Relaxed point defects in RbAc4Sb3S2 (R3m)

Each is one defect in a periodic cell, named by the atoms that it adds and removes. Nearby atoms may have rearranged, and its site needn't be the most stable one. Unless it was free, the lattice is the bulk crystal's, which may come from another functional.

Rb in place of one Sb atom (Ac28Rb8S14Sb20, charge +4), relaxed in r2SCAN+rVV10:
70
Lattice="-9.2929 -8.0479 0 2.3232 -12.0718 0 0 -2.6826 19.6255" pbc="T T T"
Rb -4.71 -16.061 0.133
Rb -6.963 -12.137 0.135
Rb -2.288 -12.069 0.072
Rb -4.644 -8.046 0.086
Rb 0.046 -8.006 0.132
Rb -2.337 -3.998 0.069
Rb -0.014 -0.034 0.073
S -6.971 -17.427 2.208
S -4.653 -13.414 2.217
S 0.001 -13.419 2.227
S -6.976 -9.408 2.224
S -2.304 -9.393 2.226
S 0.004 -5.366 2.215
S -4.651 -5.342 2.22
Ac -6.975 -14.752 3.692
Ac -2.324 -14.747 3.667
Ac -4.64 -10.721 3.657
Ac 0.008 -10.736 3.666
Ac -6.964 -6.705 3.652
Ac -2.332 -6.703 3.656
Ac -0.001 -2.677 3.668
Sb -6.949 -20.111 5.694
Sb -4.659 -16.086 5.693
Sb -6.97 -12.068 5.704
Sb -2.324 -12.071 5.7
Sb -0.009 -8.062 5.694
Sb -4.65 -8.043 5.701
Sb -2.324 -4.023 5.703
Ac 0.024 -13.392 7.614
Ac -2.339 -9.401 7.65
Ac 0.004 -5.388 7.618
Ac -4.67 -5.347 7.616
Ac -6.967 -17.434 7.662
Ac -4.643 -13.393 7.651
Ac -6.956 -9.395 7.654
Sb -4.671 -18.774 9.745
Sb -6.96 -14.781 9.748
Sb -2.24 -14.72 9.671
Sb -4.647 -10.729 9.707
Sb 0.018 -10.713 9.74
Sb -2.391 -6.661 9.67
Sb -0.016 -2.764 9.674
Ac -6.986 -20.324 11.493
Ac -4.453 -16.004 11.489
Ac -0.168 -7.93 11.496
Ac -6.941 -12.081 11.692
Ac -2.33 -12.037 11.692
Ac -4.674 -8.068 11.695
Ac -2.324 -4.026 11.741
Sb -2.413 -17.491 13.735
Sb -4.719 -13.516 13.731
Sb -0.002 -13.311 13.727
Sb -2.199 -9.403 13.73
Sb -7.022 -9.276 13.737
Sb 0.088 -5.413 13.73
Rb -6.95 -17.427 14.214
Ac -4.645 -10.73 15.704
Ac -2.393 -14.878 15.756
Ac -2.185 -6.704 15.755
Ac -0.077 -2.559 15.758
Ac -4.278 -19 16.058
Ac -6.973 -14.325 16.054
Ac -0.371 -10.937 16.051
S -6.986 -19.916 17.033
S -4.82 -16.208 17.032
S 0.177 -8.132 17.041
S -0.001 -16.096 17.182
S -2.551 -12.228 17.329
S -6.994 -11.791 17.329
S -4.391 -8.17 17.33

Rb in place of one Sb atom (Ac28Rb8S14Sb20, charge +3, atomic moments summing to 0.3 μB), relaxed in r2SCAN+rVV10:
70
Lattice="-9.2929 -8.0479 0 2.3232 -12.0718 0 0 -2.6826 19.6255" pbc="T T T"
Rb -4.654 -16.091 0.035
Rb -6.967 -12.084 0.002
Rb -2.337 -12.059 0
Rb -9.271 -8.055 -0.002
Rb -4.645 -8.048 0.04
Rb 0.011 -8.038 0.004
Rb -2.335 -4.04 0.03
S -6.931 -17.431 2.201
S -4.667 -13.381 2.211
S 0.002 -13.415 2.196
S -6.966 -9.403 2.231
S -2.313 -9.383 2.225
S -4.655 -5.354 2.228
S -0.01 -5.397 2.209
Ac -6.969 -14.761 3.649
Ac -2.355 -14.728 3.588
Ac -4.638 -10.709 3.649
Ac 0.045 -10.72 3.579
Ac -2.345 -6.722 3.65
Ac -0.005 -2.727 3.582
Ac -6.949 -6.726 3.653
Sb -6.977 -20.244 5.626
Sb -2.204 -12.015 5.635
Sb -2.429 -3.956 5.635
Sb -4.674 -16.077 5.721
Sb -6.972 -12.103 5.736
Sb -4.642 -8.044 5.712
Sb 0.023 -8.038 5.717
Ac -6.97 -17.708 7.454
Ac -4.403 -13.284 7.458
Ac -0.237 -5.237 7.456
Ac -6.948 -9.416 7.717
Ac -2.304 -9.358 7.72
Ac -4.685 -5.368 7.72
Ac 0.005 -13.418 7.751
Sb -4.715 -18.675 9.718
Sb -2.408 -14.75 9.712
Rb -6.982 -14.747 9.749
Sb -4.707 -10.825 9.711
Sb 0.062 -10.633 9.714
Sb -2.233 -6.711 9.713
Sb 0.073 -2.789 9.71
Ac -6.989 -20.087 11.723
Ac -2.341 -12.101 11.72
Ac -4.647 -8.038 11.693
Ac -2.279 -4.022 11.72
Ac -4.401 -16.223 11.984
Ac -6.964 -11.795 11.989
Ac -0.248 -8.18 11.988
Sb -6.961 -17.401 13.686
Sb -4.665 -13.424 13.706
Sb -0.001 -13.415 13.709
Sb 0.035 -5.383 13.7
Sb -2.208 -17.502 13.798
Sb -2.446 -9.448 13.797
Sb -6.96 -9.259 13.805
Ac -6.968 -14.748 15.794
Ac -2.294 -14.737 15.797
Ac -0.006 -10.755 15.795
Ac -0.023 -2.663 15.793
Ac -4.635 -18.728 15.866
Ac -4.694 -10.742 15.868
Ac -2.285 -6.732 15.862
S -6.969 -20.105 17.212
S -4.633 -16.056 17.238
S 0.009 -16.105 17.219
S -7.01 -12.078 17.246
S -2.332 -12.073 17.222
S 0.026 -8.082 17.234
S -4.646 -8.045 17.254

Rb in place of one Ac atom (Ac27Rb8S14Sb21, charge -2), relaxed in r2SCAN+rVV10:
70
Lattice="-9.2929 -8.0479 0 2.3232 -12.0718 0 0 -2.6826 19.6255" pbc="T T T"
Rb -2.175 -11.974 0.018
Rb -2.484 -3.947 0.019
Rb 0.012 -0.181 0.017
Rb -4.698 -16.087 0.099
Rb -6.953 -12.123 0.101
Rb -4.647 -8.049 0.059
Rb 0.034 -8.012 0.101
S -6.971 -17.79 2.053
S -4.339 -13.24 2.054
S -0.307 -5.19 2.054
S -6.942 -9.434 2.221
S -2.3 -9.348 2.223
S -4.698 -5.371 2.224
S -0.001 -13.419 2.255
Rb -6.97 -14.755 3.461
Ac -2.357 -14.736 3.679
Ac -4.632 -10.76 3.683
Ac 0.033 -10.717 3.676
Ac -7.004 -6.708 3.683
Ac -2.305 -6.678 3.682
Ac -0.001 -2.721 3.677
Sb -6.985 -20.125 5.73
Sb -4.602 -16.134 5.74
Sb -2.317 -12.087 5.731
Sb -6.959 -12.019 5.739
Sb -0.056 -8.075 5.74
Sb -4.647 -8.047 5.713
Sb -2.314 -4.011 5.732
Ac -6.973 -17.408 7.659
Ac -4.669 -13.431 7.664
Ac 0.001 -13.412 7.718
Ac -6.965 -9.383 7.705
Ac -2.332 -9.393 7.706
Ac -4.64 -5.367 7.705
Ac 0.029 -5.374 7.662
Sb -4.653 -18.77 9.743
Sb -6.969 -14.757 9.738
Sb -2.326 -14.747 9.739
Sb -4.652 -10.746 9.743
Sb 0.009 -10.729 9.738
Sb -2.308 -6.706 9.74
Sb -0.001 -2.689 9.738
Ac -6.971 -20.119 11.728
Ac -4.646 -16.092 11.733
Ac -6.974 -12.073 11.733
Ac -2.321 -12.069 11.727
Ac -4.644 -8.047 11.726
Ac 0.004 -8.05 11.734
Ac -2.324 -4.023 11.729
Sb -6.967 -17.439 13.743
Sb -2.322 -17.438 13.747
Sb -4.647 -13.41 13.747
Sb -6.968 -9.389 13.745
Sb -2.322 -9.392 13.747
Sb 0.001 -5.365 13.75
Sb -0.001 -13.413 13.753
Ac -4.652 -18.775 15.787
Ac -6.971 -14.763 15.789
Ac -2.336 -14.756 15.78
Ac -4.648 -10.728 15.779
Ac 0.004 -10.724 15.788
Ac -2.321 -6.717 15.778
Ac 0.005 -2.674 15.779
S -6.972 -20.112 17.231
S -4.654 -16.098 17.236
S -0.003 -16.095 17.214
S -6.961 -12.078 17.241
S -2.324 -12.058 17.239
S -4.661 -8.05 17.241
S 0.001 -8.044 17.235

Ac in place of one S atom (Ac29Rb7S13Sb21, charge +1), relaxed in r2SCAN+rVV10:
70
Lattice="-9.2929 -8.0479 0 2.3232 -12.0718 0 0 -2.6826 19.6255" pbc="T T T"
Rb -4.529 -16.035 0.081
Rb -6.947 -12.091 0.099
Rb -2.311 -12.062 0.102
Rb -9.262 -8.209 0.092
Rb -4.662 -8.06 0.097
Rb -0.092 -7.957 0.105
Rb -2.323 -4.009 0.072
S -6.973 -17.434 2.179
S 0.009 -13.416 2.244
S -6.957 -9.395 2.248
S -2.328 -9.379 2.238
S -4.641 -5.362 2.24
S 0.006 -5.362 2.247
S -4.632 -13.413 2.253
Ac -6.963 -14.763 3.692
Ac -2.314 -14.76 3.712
Ac -4.641 -10.739 3.713
Ac 0.002 -10.739 3.685
Ac -6.977 -6.702 3.683
Ac -2.327 -6.704 3.694
Ac 0.007 -2.694 3.71
Sb -6.968 -20.115 5.71
Sb -4.647 -16.093 5.716
Sb -6.964 -12.074 5.724
Sb -2.318 -12.075 5.715
Sb -0.007 -8.053 5.702
Sb -4.646 -8.034 5.71
Sb -2.316 -4.036 5.718
Ac -6.992 -17.429 7.689
Ac -4.645 -13.421 7.737
Ac -0.001 -13.441 7.693
Ac -6.946 -9.383 7.692
Ac -2.337 -9.403 7.702
Ac -4.643 -5.36 7.712
Ac 0.013 -5.393 7.709
Sb -4.681 -18.729 9.698
Sb -6.98 -14.761 9.738
Sb -2.314 -14.762 9.749
Sb -0.025 -10.793 9.698
Sb -2.312 -6.713 9.72
Sb 0.05 -2.676 9.702
Sb -4.643 -10.722 9.752
Ac -6.969 -20.125 11.63
Ac -4.665 -16.064 11.74
Ac -6.946 -12.086 11.729
Ac -2.341 -12.097 11.734
Ac -0.007 -8.172 11.663
Ac -4.741 -7.977 11.653
Ac -2.235 -4.009 11.664
Sb -2.2 -17.28 13.638
Sb -2.544 -9.326 13.621
Sb 0.056 -5.597 13.605
Sb -6.953 -17.572 13.832
Sb -4.668 -13.399 13.804
Sb 0.089 -13.379 13.87
Sb -7.051 -9.329 13.856
Ac -2.324 -6.667 15.737
Ac 0.046 -3.342 15.708
Ac -4.126 -18.455 15.766
Ac -6.888 -14.924 15.837
Ac -2.253 -14.599 15.82
Ac -4.825 -10.716 15.848
Ac -0.58 -10.345 15.757
Ac -7.027 -20.152 15.859
S -0.046 -16.155 17.283
S -4.478 -15.976 17.329
S -6.933 -12.292 17.337
S -2.434 -11.976 17.325
S -4.518 -8.023 17.297
S -0.083 -7.906 17.316

Ac in place of one S atom (Ac29Rb7S13Sb21, charge +3), loosely relaxed in r2SCAN+rVV10:
70
Lattice="-9.2929 -8.0479 0 2.3232 -12.0718 0 0 -2.6826 19.6255" pbc="T T T"
Rb 2.141 -11.963 0.026
Rb -2.21 -11.756 0.044
Rb -6.66 -11.613 0.092
S -6.918 -17.261 1.938
S 0.183 -5.493 2.038
S -4.655 -13.478 2.098
S -0.028 -13.435 2.176
S -4.505 -5.407 2.202
S -2.369 -9.396 2.267
S -7.043 -9.339 2.28
Ac -0.007 -10.714 3.622
Ac -6.914 -14.755 3.729
Ac -2.303 -14.787 3.705
Ac -4.648 -10.744 3.679
Ac -6.931 -6.667 3.663
Ac -2.268 -6.738 3.711
Ac 0.008 -2.705 3.701
Sb -6.969 -20.126 5.644
Sb -4.618 -16.139 5.718
Sb -6.966 -12.098 5.709
Sb -2.307 -12.096 5.666
Sb -4.649 -8.07 5.68
Sb 0.035 -8.104 5.701
Sb -2.302 -4.07 5.704
Ac -6.959 -17.502 7.704
Ac -4.632 -13.465 7.702
Ac 0.008 -13.463 7.682
Ac -6.975 -9.43 7.686
Ac -2.32 -9.445 7.69
Ac -4.627 -5.431 7.719
Ac 0.015 -5.437 7.712
Sb -4.645 -18.859 9.721
Sb -6.96 -14.839 9.715
Sb -2.318 -14.833 9.72
Sb -4.652 -10.804 9.716
Sb -0.002 -10.821 9.708
Sb -2.315 -6.803 9.732
Sb 0 -2.758 9.711
Ac -6.978 -20.214 11.707
Ac -4.662 -16.2 11.708
Ac -6.971 -12.174 11.689
Ac -2.335 -12.172 11.69
Ac -4.663 -8.153 11.701
Ac 0.02 -8.174 11.701
Ac -2.32 -4.126 11.679
Sb -4.661 -13.563 13.743
Sb -0.001 -13.548 13.748
Sb -7.021 -9.519 13.745
Sb -2.322 -9.499 13.736
Sb -0.005 -5.524 13.737
Sb -6.97 -17.589 13.779
Sb -2.344 -17.551 13.756
Ac -4.587 -18.949 15.73
Ac -6.976 -14.905 15.742
Ac -2.29 -14.845 15.705
Ac -4.685 -10.892 15.715
Ac -0.095 -10.88 15.717
Ac -2.376 -6.821 15.69
Ac -0.029 -2.947 15.692
S -2.405 -12.223 17.143
S -0.08 -16.242 17.247
S -7.062 -12.196 17.197
S -4.528 -8.207 17.205
S 0.293 -8.399 17.534
S -5.03 -16.5 17.559
Ac -7.045 -17.96 19.278
Rb -2.767 -17.97 19.445
Rb -2.02 -9.932 19.427
Rb -5.557 -10.316 19.562
Rb -1.529 -6.366 19.584

Ac in place of one S atom (Ac29Rb7S13Sb21, charge +5), loosely relaxed in r2SCAN+rVV10:
70
Lattice="-9.2929 -8.0479 0 2.3232 -12.0718 0 0 -2.6826 19.6255" pbc="T T T"
Rb -2.473 -12.068 -0.002
Rb -2.463 -4.051 0.026
Rb -7.08 -11.568 0.119
Rb -4.547 -8.374 0.053
S -7.468 -8.811 1.889
S 0.077 -13.137 1.997
S -4.776 -13.206 2.214
S 0.034 -5.194 2.193
S -2.367 -9.31 2.301
S -4.655 -5.31 2.271
Ac -2.437 -14.679 3.617
Ac -2.295 -6.545 3.719
Ac -0.089 -2.465 3.696
Ac -0.202 -10.669 3.838
Ac -4.606 -10.613 3.774
Ac -7.019 -14.335 3.871
Ac -6.835 -6.625 3.884
Sb -7.01 -19.919 5.694
Sb -4.7 -15.911 5.662
Sb -2.396 -11.979 5.719
Sb -7.016 -11.78 5.74
Sb -4.62 -7.916 5.746
Sb 0.009 -7.904 5.677
Sb -2.38 -3.822 5.661
Ac -6.982 -17.251 7.753
Ac -4.701 -13.256 7.793
Ac -0.014 -13.264 7.764
Ac -6.994 -9.158 7.805
Ac -2.304 -9.234 7.784
Ac -4.658 -5.171 7.754
Ac -0.047 -5.183 7.754
Sb -2.354 -14.579 9.735
Sb -0.004 -10.571 9.744
Sb -4.661 -10.543 9.723
Sb -2.333 -6.535 9.729
Sb -0.004 -2.496 9.72
Sb -4.657 -18.567 9.76
Sb -7.003 -14.57 9.755
Ac -2.353 -11.893 11.749
Ac -2.303 -3.823 11.726
Ac -6.978 -19.932 11.769
Ac -4.667 -15.906 11.784
Ac -6.981 -11.869 11.762
Ac -4.639 -7.862 11.75
Ac 0.002 -7.893 11.77
Sb -2.237 -17.225 13.748
Sb -0.044 -13.216 13.744
Sb 0.001 -5.195 13.743
Sb -6.979 -17.293 13.847
Sb -4.678 -13.226 13.778
Sb -6.97 -9.154 13.771
Sb -2.323 -9.229 13.779
Ac -0.023 -2.471 15.603
Ac -4.433 -18.48 15.684
Ac -6.992 -14.575 15.797
Ac -2.344 -14.531 15.781
Ac -0.076 -10.583 15.804
Ac -4.669 -10.525 15.759
Ac -2.235 -6.561 15.797
S -4.667 -15.878 17.225
S -2.431 -11.915 17.233
S -4.576 -7.876 17.176
S 0.096 -15.981 17.379
S 0.087 -7.948 17.354
S -7.276 -11.736 17.516
S -7.373 -20.467 17.986
Rb -6.538 -17.491 19.269
Rb -4.378 -20.46 19.422
Ac 1.98 -15.012 19.375
Rb -0.604 -10.558 19.609

Ac in place of one S atom (Ac29Rb7S13Sb21, charge +4, atomic moments summing to 0.2 μB), loosely relaxed in r2SCAN+rVV10:
70
Lattice="-9.2929 -8.0479 0 2.3232 -12.0718 0 0 -2.6826 19.6255" pbc="T T T"
Rb 2.057 -11.938 0.028
Rb -2.205 -11.769 0.029
S -4.837 -13.625 1.947
S 0.335 -5.583 1.921
S -6.922 -17.269 1.958
S -0.044 -13.458 2.173
S -4.503 -5.426 2.206
S -2.401 -9.444 2.267
S -7.061 -9.326 2.274
Ac -0.033 -10.741 3.633
Ac -2.303 -14.836 3.692
Ac -4.684 -10.75 3.693
Ac -2.302 -6.794 3.713
Ac -6.951 -6.671 3.676
Ac 0.011 -2.691 3.701
Ac -6.94 -14.808 3.866
Sb -6.976 -20.14 5.646
Sb -2.345 -12.132 5.647
Sb -4.599 -16.159 5.742
Sb -6.982 -12.1 5.717
Sb -4.657 -8.097 5.677
Sb -0.008 -8.141 5.716
Sb -2.302 -4.103 5.673
Ac -6.968 -17.509 7.718
Ac -4.646 -13.481 7.715
Ac -0.003 -13.488 7.666
Ac -2.333 -9.479 7.7
Ac -6.988 -9.442 7.701
Ac -4.623 -5.452 7.728
Ac 0.009 -5.46 7.717
Sb -4.647 -18.868 9.722
Sb -6.964 -14.847 9.727
Sb -2.317 -14.845 9.715
Sb -0.005 -10.851 9.698
Sb -4.66 -10.814 9.721
Sb -2.319 -6.821 9.738
Sb -0.011 -2.771 9.702
Ac -6.975 -20.23 11.713
Ac -4.658 -16.202 11.703
Ac -6.973 -12.172 11.69
Ac -2.341 -12.187 11.694
Ac -4.666 -8.165 11.708
Ac 0.023 -8.199 11.684
Ac -2.322 -4.124 11.674
Sb -4.668 -13.568 13.746
Sb -2.316 -9.505 13.737
Sb -0.006 -5.557 13.721
Sb -6.966 -17.597 13.787
Sb -2.324 -17.548 13.751
Sb 0.004 -13.53 13.754
Sb -7.022 -9.507 13.764
Ac -0.041 -2.991 15.632
Ac -4.546 -18.896 15.705
Ac -2.282 -14.832 15.706
Ac -4.682 -10.89 15.715
Ac -0.115 -10.841 15.705
Ac -2.372 -6.826 15.701
Ac -6.969 -14.925 15.758
S -2.377 -12.22 17.149
S -0.066 -16.239 17.249
S -7.072 -12.142 17.163
S -4.55 -8.194 17.189
S -4.971 -16.465 17.548
S 0.311 -8.415 17.534
Rb -2.681 -17.957 19.428
Rb -2.068 -9.934 19.43
Rb -5.78 -10.098 19.536
Ac -6.986 -17.645 19.608
Rb -6.323 -14.027 19.606
Rb -1.377 -6.33 19.577

Ac in place of one Sb atom (Ac29Rb7S14Sb20, charge +2), loosely relaxed in r2SCAN+rVV10:
70
Lattice="-9.2929 -8.0479 0 2.3232 -12.0718 0 0 -2.6826 19.6255" pbc="T T T"
Rb -6.983 -12.107 0.033
Rb -2.321 -12.09 0.006
Rb -9.269 -8.108 0.039
Rb 0.001 -8.073 0.026
Rb -2.304 -4.077 0.029
Rb -4.644 -16.184 0.119
Rb -4.646 -8.119 0.058
S -6.94 -17.485 2.198
S -4.669 -13.454 2.204
S 0.022 -13.467 2.188
S -6.962 -9.451 2.22
S -2.322 -9.443 2.206
S -4.649 -5.427 2.202
S -0.007 -5.412 2.229
Ac -2.334 -14.812 3.587
Ac 0.045 -10.789 3.608
Ac -2.341 -6.79 3.646
Ac -6.983 -14.827 3.666
Ac -4.638 -10.789 3.663
Ac -6.958 -6.791 3.683
Ac 0.005 -2.738 3.661
Sb -4.639 -16.174 5.647
Sb -2.222 -12.119 5.647
Sb -2.393 -4.047 5.649
Sb -6.968 -20.151 5.719
Sb -6.969 -12.142 5.715
Sb -0.032 -8.154 5.674
Sb -4.64 -8.116 5.707
Ac -4.459 -13.475 7.446
Ac -0.164 -5.432 7.472
Ac -6.966 -17.457 7.674
Ac 0.054 -13.5 7.735
Ac -6.972 -9.47 7.696
Ac -2.346 -9.475 7.716
Ac -4.677 -5.445 7.703
Sb -4.677 -18.829 9.713
Sb -2.366 -14.808 9.701
Sb -4.806 -10.98 9.75
Sb 0.009 -10.766 9.705
Sb -2.282 -6.779 9.71
Sb 0.151 -2.935 9.756
Ac -6.916 -13.793 10.208
Ac -7.003 -20.054 11.743
Ac -2.349 -12.15 11.703
Ac -4.619 -8.028 11.71
Ac -2.309 -4.057 11.702
Ac -4.521 -16.259 11.836
Ac -0.127 -8.207 11.839
Ac -6.999 -11.36 12.345
Sb -4.765 -13.42 13.59
Sb 0.078 -5.364 13.611
Sb 0.014 -13.419 13.699
Sb -2.389 -9.446 13.747
Sb -2.295 -17.461 13.783
Sb -6.951 -17.418 13.773
Sb -6.96 -8.927 14.037
Ac -2.315 -14.677 15.729
Ac -7 -14.693 15.778
Ac 0.001 -10.707 15.778
Ac -2.294 -6.687 15.786
Ac -0.045 -2.564 15.844
Ac -4.661 -10.638 15.886
Ac -4.651 -18.538 16.028
S -0.018 -16.067 17.175
S -7.008 -12.018 17.215
S -2.342 -12.047 17.204
S 0.004 -8.036 17.222
S -6.992 -20.057 17.306
S -4.643 -15.865 17.3
S -4.603 -7.98 17.295

Ac in place of one Sb atom (Ac29Rb7S14Sb20, charge +4), relaxed in r2SCAN+rVV10:
70
Lattice="-9.2929 -8.0479 0 2.3232 -12.0718 0 0 -2.6826 19.6255" pbc="T T T"
Rb -7.044 -12.055 0.106
Rb -2.269 -12.026 0.096
Rb -4.664 -8.139 0.127
Rb -0.102 -7.943 0.102
Rb -2.271 -3.963 0.126
Rb -0.044 -0.057 0.098
Rb -4.898 -15.94 0.25
S -7.038 -17.411 2.205
S -4.698 -13.363 2.219
S -0.029 -13.384 2.246
S -7.027 -9.38 2.235
S -2.354 -9.371 2.242
S -4.712 -5.318 2.193
S -0.027 -5.344 2.246
Ac -7.017 -14.726 3.707
Ac -2.364 -14.724 3.669
Ac -4.69 -10.695 3.678
Ac -0.039 -10.702 3.676
Ac -7.008 -6.674 3.659
Ac -2.381 -6.674 3.663
Ac -0.039 -2.656 3.694
Sb -6.989 -20.081 5.703
Sb -4.67 -16.079 5.714
Sb -7.013 -12.049 5.719
Sb -2.365 -12.036 5.701
Sb -4.699 -8.019 5.706
Sb -0.052 -8.03 5.701
Sb -2.375 -4.006 5.707
Ac -4.676 -13.376 7.648
Ac -0.023 -13.367 7.62
Ac -7.008 -17.397 7.669
Ac -7.005 -9.376 7.666
Ac -2.369 -9.354 7.677
Ac -4.66 -5.364 7.675
Ac -0.052 -5.371 7.656
Sb -7.013 -14.692 9.721
Sb -2.294 -14.71 9.681
Sb -4.688 -10.71 9.723
Sb -0.053 -10.698 9.707
Sb -0.075 -2.727 9.702
Sb -4.715 -18.772 9.767
Sb -2.316 -6.692 9.78
Ac -7.078 -20.246 11.506
Ac -4.575 -15.982 11.458
Ac -6.988 -12.011 11.696
Ac -2.353 -12.032 11.68
Ac -4.666 -8.048 11.683
Ac 0.046 -8.045 11.732
Ac -2.392 -4.035 11.738
Sb -4.727 -13.543 13.702
Sb -0.018 -13.31 13.747
Sb -2.341 -9.386 13.712
Sb 0.013 -5.275 13.727
Sb -2.541 -17.563 13.837
Sb -7.019 -9.136 13.857
Ac -5.953 -17.995 14.463
Ac -2.361 -14.868 15.728
Ac -4.583 -10.88 15.705
Ac -2.132 -6.707 15.744
Ac -0.076 -2.552 15.756
Ac -7.056 -14.453 15.869
Ac -0.303 -10.773 15.889
Ac -3.815 -19.298 16.513
S -4.864 -16.432 16.849
S -6.814 -19.738 16.872
S 0.15 -8.066 17.14
S -0.031 -16.11 17.189
S -2.401 -12.249 17.248
S -7.013 -11.894 17.252
S -3.881 -8.506 17.491

Ac in place of one Sb atom (Ac29Rb7S14Sb20, charge +6), loosely relaxed in r2SCAN+rVV10:
70
Lattice="-9.2929 -8.0479 0 2.3232 -12.0718 0 0 -2.6826 19.6255" pbc="T T T"
Rb 0.034 -8.049 0.029
Rb -2.31 -4.028 0.004
Rb -4.661 -16.137 0.062
Rb -4.619 -8.049 0.089
S -6.931 -17.462 2.227
S -4.681 -13.378 2.176
S 0.006 -13.419 2.184
S -6.937 -9.389 2.228
S -2.287 -9.402 2.221
S -4.651 -5.368 2.211
S 0.006 -5.38 2.213
Ac -2.382 -14.714 3.506
Ac 0.017 -2.678 3.529
Ac -6.954 -14.767 3.594
Ac 0.044 -10.754 3.578
Ac -4.613 -10.715 3.614
Ac -6.936 -6.723 3.639
Ac -2.335 -6.727 3.571
Sb -2.466 -3.92 5.546
Sb -6.951 -20.201 5.695
Sb -4.64 -16.09 5.704
Sb -6.931 -12.092 5.678
Sb -2.243 -12.085 5.672
Sb -4.59 -8.055 5.707
Sb 0.042 -8.079 5.683
Ac -0.24 -5.219 7.16
Ac -6.93 -17.6 7.517
Ac -4.492 -13.357 7.51
Ac -4.666 -5.381 7.645
Ac 0.02 -13.424 7.698
Ac -6.884 -9.431 7.659
Ac -2.26 -9.401 7.658
Sb -4.636 -18.753 9.697
Sb -2.372 -14.8 9.676
Sb -4.631 -10.807 9.708
Sb 0.089 -10.681 9.713
Sb -1.994 -6.728 9.726
Sb 0.189 -2.952 9.713
Ac -8.123 -14.077 10.349
Ac -6.937 -20.103 11.733
Ac -2.329 -12.195 11.709
Ac -4.585 -7.985 11.684
Ac -2.332 -3.979 11.735
Ac -4.493 -16.209 11.883
Ac -6.704 -11.521 12.159
Ac -0.341 -8.532 12.167
Sb 0.169 -5.455 13.431
Sb -2.251 -17.466 13.745
Sb -6.932 -17.449 13.708
Sb -4.654 -13.454 13.711
Sb 0.041 -13.403 13.691
Sb -2.586 -9.589 13.876
Sb -6.903 -9.091 13.903
Ac -6.96 -14.784 15.787
Ac -2.278 -14.741 15.803
Ac -2.329 -6.757 15.835
Ac -0.009 -2.64 15.788
Ac -0.01 -10.796 15.863
Ac -4.62 -18.658 15.966
Ac -4.725 -10.773 16.024
S 0.044 -16.129 17.128
S -6.952 -20.13 17.219
S -7.082 -12.124 17.216
S 0.002 -8.075 17.153
S -4.628 -15.988 17.254
S -2.328 -12.097 17.253
S -4.621 -8.02 17.276
Rb -6.975 -14.752 19.618
Rb -2.33 -14.728 19.616
Rb -9.275 -10.745 19.618

Ac in place of one Sb atom (Ac29Rb7S14Sb20, charge +3, atomic moments summing to 0.3 μB), loosely relaxed in r2SCAN+rVV10:
70
Lattice="-9.2929 -8.0479 0 2.3232 -12.0718 0 0 -2.6826 19.6255" pbc="T T T"
Rb -6.982 -12.119 0.035
Rb -2.317 -12.099 0.004
Rb -9.267 -8.121 0.036
Rb 0.002 -8.078 0.026
Rb -2.304 -4.089 0.033
Rb -4.641 -16.2 0.119
Rb -4.647 -8.133 0.062
S -6.935 -17.497 2.204
S -4.668 -13.466 2.21
S 0.026 -13.484 2.194
S -6.962 -9.471 2.236
S -2.324 -9.456 2.213
S -4.651 -5.442 2.207
S -0.007 -5.422 2.237
Ac -2.332 -14.816 3.574
Ac 0.046 -10.794 3.594
Ac -2.341 -6.792 3.634
Ac -6.983 -14.828 3.654
Ac -4.634 -10.794 3.652
Ac -6.957 -6.797 3.673
Ac 0.002 -2.742 3.655
Sb -4.64 -16.181 5.648
Sb -2.213 -12.126 5.643
Sb -2.399 -4.053 5.649
Sb -6.973 -20.158 5.721
Sb -6.971 -12.158 5.723
Sb -0.035 -8.165 5.67
Sb -4.636 -8.128 5.713
Ac -4.458 -13.466 7.427
Ac -0.171 -5.43 7.445
Ac -6.969 -17.461 7.668
Ac 0.055 -13.501 7.726
Ac -6.972 -9.472 7.683
Ac -2.342 -9.478 7.705
Ac -4.681 -5.446 7.694
Sb -4.672 -18.837 9.715
Sb -2.398 -14.805 9.701
Sb 0.007 -10.772 9.703
Sb -2.26 -6.776 9.706
Sb -4.819 -10.982 9.76
Sb 0.159 -2.95 9.764
Ac -6.909 -13.766 10.227
Ac -7.01 -20.047 11.744
Ac -2.351 -12.143 11.706
Ac -4.612 -8.021 11.717
Ac -2.31 -4.052 11.71
Ac -4.508 -16.279 11.863
Ac -0.142 -8.224 11.861
Ac -6.996 -11.347 12.369
Sb -4.769 -13.412 13.585
Sb 0.08 -5.351 13.604
Sb 0.014 -13.408 13.695
Sb -2.275 -17.454 13.786
Sb -6.956 -17.401 13.761
Sb -2.402 -9.444 13.753
Sb -6.966 -8.898 14.035
Ac -2.312 -14.672 15.735
Ac -7.001 -14.683 15.783
Ac -0.003 -10.701 15.785
Ac -2.293 -6.682 15.796
Ac -4.662 -10.625 15.898
Ac -0.049 -2.556 15.851
Ac -4.644 -18.521 16.047
S -0.018 -16.057 17.169
S -7.011 -12 17.204
S -2.341 -12.033 17.194
S 0.004 -8.026 17.212
S -6.99 -20.036 17.292
S -4.642 -15.839 17.291
S -4.606 -7.962 17.292
